Relaxed structures from a DFT study of Ir(PF3)2 adsorbed on Al/Ir-terminated IrAl(110)

They can include metastable forms and reference structures, such as a clean host or a free molecule. Learned potentials proposed many of the starting structures, and made any amorphous part.

A slab (Al32F6Ir33P2), relaxed in rev-vdW-DF2 with the first 32 atoms held:
73
Lattice="10.4141 0 0 -3.4714 9.8185 0 0 0 25" pbc="T T F"
Ir 0.868 1.227 6
Al 3.471 1.227 6
Ir 6.075 1.227 6
Al 8.678 1.227 6
Al 0 3.682 6
Ir 2.603 3.682 6
Al 5.207 3.682 6
Ir 7.81 3.682 6
Ir -0.868 6.136 6
Al 1.736 6.136 6
Ir 4.339 6.136 6
Al 6.943 6.136 6
Al -1.736 8.591 6
Ir 0.868 8.591 6
Al 3.471 8.591 6
Ir 6.075 8.591 6
Al 0 0 8.126
Ir 2.603 0 8.126
Al 5.207 0 8.126
Ir 7.81 0 8.126
Ir -0.868 2.455 8.126
Al 1.736 2.455 8.126
Ir 4.339 2.455 8.126
Al 6.943 2.455 8.126
Al -1.736 4.909 8.126
Ir 0.868 4.909 8.126
Al 3.471 4.909 8.126
Ir 6.075 4.909 8.126
Ir -2.603 7.364 8.126
Al 0 7.364 8.126
Ir 2.603 7.364 8.126
Al 5.207 7.364 8.126
Ir 0.868 1.227 10.195
Ir 6.075 1.227 10.206
Ir 2.63 3.663 10.207
Ir 7.814 3.686 10.196
Ir -0.868 6.136 10.192
Ir 4.339 6.136 10.195
Ir 0.865 8.587 10.196
Ir 6.049 8.61 10.207
Al 3.476 1.225 10.306
Al 8.674 1.229 10.306
Al 0.015 3.689 10.255
Al 5.21 3.679 10.306
Al 1.734 6.12 10.255
Al 6.945 6.153 10.255
Al -1.751 8.584 10.255
Al 3.468 8.594 10.306
Ir 7.791 0.014 12.34
Ir 4.359 2.44 12.341
Ir -0.804 2.503 12.268
Ir 0.881 4.9 12.273
Ir 6.099 4.986 12.268
Ir 2.579 7.287 12.268
Ir 7.798 7.373 12.273
Ir -0.931 9.77 12.268
Al 10.376 0.004 12.501
Al 1.774 2.45 12.501
Al 7.058 2.617 12.479
Al 3.489 4.875 12.501
Al -1.699 4.96 12.548
Al -0.036 7.313 12.548
Al 5.19 7.398 12.501
Al 1.621 9.655 12.479
Ir 6.075 1.227 14.224
P 7.491 0.231 15.577
F 9.024 0.618 15.58
F 3.127 1.842 15.58
P 4.661 2.225 15.577
F 4.506 3.798 15.579
F 4.181 8.476 15.578
F 7.257 0.392 17.129
F 4.894 2.061 17.13

A slab (Al32F6Ir33P2), relaxed in rev-vdW-DF2 with the first 32 atoms held:
73
Lattice="10.4141 0 0 -3.4714 9.8185 0 0 0 25" pbc="T T F"
Ir 0.868 1.227 6
Al 3.471 1.227 6
Ir 6.075 1.227 6
Al 8.678 1.227 6
Al 0 3.682 6
Ir 2.603 3.682 6
Al 5.207 3.682 6
Ir 7.81 3.682 6
Ir -0.868 6.136 6
Al 1.736 6.136 6
Ir 4.339 6.136 6
Al 6.943 6.136 6
Al -1.736 8.591 6
Ir 0.868 8.591 6
Al 3.471 8.591 6
Ir 6.075 8.591 6
Al 0 0 8.126
Ir 2.603 0 8.126
Al 5.207 0 8.126
Ir 7.81 0 8.126
Ir -0.868 2.455 8.126
Al 1.736 2.455 8.126
Ir 4.339 2.455 8.126
Al 6.943 2.455 8.126
Al -1.736 4.909 8.126
Ir 0.868 4.909 8.126
Al 3.471 4.909 8.126
Ir 6.075 4.909 8.126
Ir -2.603 7.364 8.126
Al 0 7.364 8.126
Ir 2.603 7.364 8.126
Al 5.207 7.364 8.126
Ir 0.867 1.222 10.199
Ir 6.078 1.232 10.196
Al -0.009 3.667 10.239
Ir 2.589 3.694 10.215
Ir 7.807 3.677 10.196
Ir -0.861 6.123 10.2
Ir 4.323 6.146 10.215
Ir 0.882 8.589 10.2
Al 3.482 8.604 10.239
Ir 6.079 8.593 10.199
Al 3.47 1.228 10.27
Al 8.679 1.227 10.272
Al 5.196 3.689 10.281
Al 1.732 6.139 10.302
Al 6.942 6.137 10.27
Al -1.726 8.584 10.275
Ir 2.603 0 12.277
Ir 4.335 2.443 12.276
Ir -0.854 2.476 12.261
Ir 0.836 4.913 12.317
Ir 6.085 4.917 12.276
Ir -2.604 7.364 12.277
Ir 2.589 7.393 12.317
Ir 4.324 9.799 12.26
Al 10.41 0.003 12.506
Al 1.747 2.456 12.52
Al 6.944 2.453 12.495
Al -1.74 4.926 12.534
Al 5.209 7.353 12.52
Al 1.719 9.817 12.534
Al -0.019 7.377 12.587
Al 3.535 4.864 12.705
Ir 2.021 5.934 14.456
F 1.601 2.891 15.534
F 4.752 7.339 15.534
P 1.275 4.421 15.822
P 3.201 7.141 15.822
F -0.285 4.261 16.023
F 2.835 8.666 16.022
F 1.679 4.413 17.344
F 3.342 6.762 17.344
